Relaxed structures from a DFT study of CH3NCH adsorbed on Si/Ti-terminated Ti5Si3(0001)

They can include metastable forms and reference structures, such as a clean host or a free molecule. Learned potentials proposed many of the starting structures, and made any amorphous part.

A slab (C2H4NSi36Ti54, net moment 1.2 μB), relaxed in rev-vdW-DF2 with the first 48 atoms held:
97
Lattice="12.894 0 0 -6.447 11.1665 0 0 0 25" pbc="T T F"
Si 6.447 0.807 6
Si 2.525 1.458 6
Si 10.369 1.458 6
Ti 0 1.858 6
Ti 4.838 2.793 6
Ti 8.056 2.793 6
Si 0 4.529 6
Si 3.922 5.18 6
Si 8.972 5.18 6
Ti 6.447 5.58 6
Ti -1.609 6.515 6
Ti 1.609 6.515 6
Si 6.447 8.251 6
Si -2.525 8.902 6
Si 2.525 8.902 6
Ti 0 9.303 6
Ti -4.838 10.237 6
Ti 4.838 10.237 6
Ti 4.298 0 7.276
Ti 8.596 0 7.276
Ti -2.149 3.722 7.276
Ti 2.149 3.722 7.276
Ti -4.298 7.444 7.276
Ti 4.298 7.444 7.276
Ti 1.609 0.929 8.552
Ti 11.285 0.929 8.552
Ti 6.447 1.864 8.552
Si 3.922 2.264 8.552
Si 8.972 2.264 8.552
Si 0 2.915 8.552
Ti 4.838 4.651 8.552
Ti 8.056 4.651 8.552
Ti 0 5.586 8.552
Si -2.525 5.987 8.552
Si 2.525 5.987 8.552
Si 6.447 6.637 8.552
Ti -1.609 8.373 8.552
Ti 1.609 8.373 8.552
Ti 6.447 9.308 8.552
Si -3.922 9.709 8.552
Si 3.922 9.709 8.552
Si 0 10.36 8.552
Ti 4.298 0 9.829
Ti 8.596 0 9.829
Ti -2.149 3.722 9.829
Ti 2.149 3.722 9.829
Ti -4.298 7.444 9.829
Ti 4.298 7.444 9.829
Ti 1.584 6.51 11.029
Ti -0.017 9.284 11.03
Si 6.44 0.76 11.133
Si 2.532 1.462 11.056
Si 10.338 1.471 11.084
Ti -0.012 1.815 11.074
Ti 4.859 2.806 11.091
Ti 8.021 2.798 11.082
Si 0.004 4.476 11.115
Si 3.877 5.198 11.133
Si 9 5.196 11.089
Ti 6.434 5.548 11.083
Ti -1.542 6.554 11.12
Si 6.443 8.218 11.084
Si -2.569 8.931 11.117
Si 2.536 8.908 11.108
Ti -4.881 10.249 11.074
Ti 4.857 10.249 11.086
Ti 8.639 0.003 12.537
Ti 4.22 0.051 12.538
Ti 2.153 3.628 12.538
Ti 10.73 3.7 12.526
Ti 8.57 7.441 12.526
Ti 4.324 7.479 12.538
Ti 8.031 4.636 13.436
Ti 1.363 8.231 13.401
Ti 1.6 0.922 13.455
Ti 11.257 0.914 13.466
Ti 6.446 1.902 13.485
Ti 4.872 4.63 13.484
Ti 0.028 5.57 13.535
Si 2.594 5.928 13.5
Ti -1.606 8.404 13.536
Ti 6.421 9.29 13.466
Si -0.015 10.446 13.503
Si -2.489 6.006 13.61
Si 8.937 2.284 13.7
Si -0.017 2.866 13.665
Si 6.447 6.597 13.702
Si -3.971 9.717 13.663
Si 3.919 9.707 13.703
Si 3.965 2.289 13.758
N -0.063 7.404 14.714
C -1.275 6.707 14.944
H 1.623 8.379 15.617
C 0.69 7.835 15.907
H -1.536 6.554 16
H 1.006 6.965 16.503
H 0.095 8.534 16.514

A slab (C2H4NSi36Ti54, net moment 1.1 μB), relaxed in rev-vdW-DF2 with the first 48 atoms held:
97
Lattice="12.894 0 0 -6.447 11.1665 0 0 0 25" pbc="T T F"
Si 6.447 0.807 6
Si 2.525 1.458 6
Si 10.369 1.458 6
Ti 0 1.858 6
Ti 4.838 2.793 6
Ti 8.056 2.793 6
Si 0 4.529 6
Si 3.922 5.18 6
Si 8.972 5.18 6
Ti 6.447 5.58 6
Ti -1.609 6.515 6
Ti 1.609 6.515 6
Si 6.447 8.251 6
Si -2.525 8.902 6
Si 2.525 8.902 6
Ti 0 9.303 6
Ti -4.838 10.237 6
Ti 4.838 10.237 6
Ti 4.298 0 7.276
Ti 8.596 0 7.276
Ti -2.149 3.722 7.276
Ti 2.149 3.722 7.276
Ti -4.298 7.444 7.276
Ti 4.298 7.444 7.276
Ti 1.609 0.929 8.552
Ti 11.285 0.929 8.552
Ti 6.447 1.864 8.552
Si 3.922 2.264 8.552
Si 8.972 2.264 8.552
Si 0 2.915 8.552
Ti 4.838 4.651 8.552
Ti 8.056 4.651 8.552
Ti 0 5.586 8.552
Si -2.525 5.987 8.552
Si 2.525 5.987 8.552
Si 6.447 6.637 8.552
Ti -1.609 8.373 8.552
Ti 1.609 8.373 8.552
Ti 6.447 9.308 8.552
Si -3.922 9.709 8.552
Si 3.922 9.709 8.552
Si 0 10.36 8.552
Ti 4.298 0 9.829
Ti 8.596 0 9.829
Ti -2.149 3.722 9.829
Ti 2.149 3.722 9.829
Ti -4.298 7.444 9.829
Ti 4.298 7.444 9.829
Ti -1.597 6.533 11.022
Ti 1.596 6.534 11.022
Si 6.447 0.75 11.129
Si 2.546 1.476 11.076
Si 10.347 1.476 11.076
Ti 0 1.834 11.082
Ti 4.862 2.813 11.088
Ti 8.032 2.813 11.086
Si 0 4.508 11.103
Si 3.884 5.209 11.134
Si 9.009 5.208 11.134
Ti 6.447 5.554 11.09
Si 6.447 8.238 11.062
Si -2.569 8.922 11.104
Si 2.568 8.921 11.102
Ti 0 9.216 11.084
Ti -4.871 10.266 11.081
Ti 4.87 10.266 11.082
Ti 4.253 0.026 12.536
Ti 8.643 0.023 12.535
Ti 2.138 3.68 12.539
Ti 10.758 3.681 12.539
Ti 4.365 7.491 12.544
Ti 8.528 7.49 12.544
Ti 6.447 1.907 13.449
Ti 0 5.811 13.421
Ti 1.613 0.957 13.463
Ti 11.281 0.958 13.463
Ti 4.865 4.638 13.484
Ti 8.029 4.638 13.484
Si -2.596 5.964 13.506
Si 2.597 5.965 13.506
Ti -1.604 8.373 13.504
Ti 1.605 8.374 13.504
Ti 6.448 9.302 13.462
Si 0 10.397 13.492
Si 3.957 2.29 13.718
Si 8.937 2.289 13.715
Si 0.001 2.914 13.699
Si 6.447 6.589 13.742
Si -3.963 9.742 13.694
Si 3.965 9.743 13.697
C 0.002 7.438 14.717
N -0.002 8.812 14.941
H 0.002 6.805 15.633
C 0 9.327 16.323
H -0.038 10.425 16.297
H 0.917 9.011 16.845
H -0.878 8.95 16.869

A slab (C2H4NSi36Ti54, net moment 2.3 μB), relaxed in rev-vdW-DF2 with the first 48 atoms held:
97
Lattice="12.894 0 0 -6.447 11.1665 0 0 0 25" pbc="T T F"
Si 6.447 0.807 6
Si 2.525 1.458 6
Si 10.369 1.458 6
Ti 0 1.858 6
Ti 4.838 2.793 6
Ti 8.056 2.793 6
Si 0 4.529 6
Si 3.922 5.18 6
Si 8.972 5.18 6
Ti 6.447 5.58 6
Ti -1.609 6.515 6
Ti 1.609 6.515 6
Si 6.447 8.251 6
Si -2.525 8.902 6
Si 2.525 8.902 6
Ti 0 9.303 6
Ti -4.838 10.237 6
Ti 4.838 10.237 6
Ti 4.298 0 7.276
Ti 8.596 0 7.276
Ti -2.149 3.722 7.276
Ti 2.149 3.722 7.276
Ti -4.298 7.444 7.276
Ti 4.298 7.444 7.276
Ti 1.609 0.929 8.552
Ti 11.285 0.929 8.552
Ti 6.447 1.864 8.552
Si 3.922 2.264 8.552
Si 8.972 2.264 8.552
Si 0 2.915 8.552
Ti 4.838 4.651 8.552
Ti 8.056 4.651 8.552
Ti 0 5.586 8.552
Si -2.525 5.987 8.552
Si 2.525 5.987 8.552
Si 6.447 6.637 8.552
Ti -1.609 8.373 8.552
Ti 1.609 8.373 8.552
Ti 6.447 9.308 8.552
Si -3.922 9.709 8.552
Si 3.922 9.709 8.552
Si 0 10.36 8.552
Ti 4.298 0 9.829
Ti 8.596 0 9.829
Ti -2.149 3.722 9.829
Ti 2.149 3.722 9.829
Ti -4.298 7.444 9.829
Ti 4.298 7.444 9.829
Ti 0.009 1.839 11.024
Ti 4.859 10.239 11.023
Si 6.452 0.779 11.075
Si 2.563 1.486 11.103
Si 10.35 1.469 11.104
Ti 4.879 2.808 11.082
Ti 8.034 2.806 11.08
Si 0.006 4.483 11.133
Si 3.91 5.187 11.063
Si 8.998 5.19 11.076
Ti 6.455 5.538 11.082
Ti -1.58 6.527 11.088
Ti 1.587 6.528 11.089
Si 6.442 8.204 11.104
Si -2.575 8.931 11.128
Si 2.568 8.92 11.133
Ti 0.005 9.271 11.088
Ti -4.912 10.281 11.082
Ti 4.343 0.028 12.535
Ti 8.563 0.029 12.539
Ti 10.703 3.736 12.539
Ti 2.221 3.755 12.543
Ti 4.305 7.365 12.543
Ti 8.594 7.392 12.536
Ti 11.477 0.818 13.421
Ti -1.575 8.354 13.449
Ti 1.605 0.926 13.504
Ti 6.469 1.848 13.462
Si 0.016 2.989 13.508
Ti 8.081 4.64 13.463
Ti 4.831 4.655 13.463
Ti 0.002 5.616 13.484
Ti 1.585 8.357 13.484
Ti 6.448 9.315 13.505
Si -3.892 9.692 13.491
Si 3.867 9.659 13.508
Si 3.972 2.284 13.696
Si 8.971 2.265 13.695
Si -2.485 6.005 13.72
Si 2.483 6.011 13.739
Si 6.455 6.585 13.696
Si 0.004 10.316 13.719
C 12.887 0.005 14.719
N -5.264 10.486 14.941
H 12.34 0.322 15.635
H -3.864 9.68 16.295
C -4.815 10.228 16.323
H 1.781 0.013 16.856
H 7.33 9.624 16.858
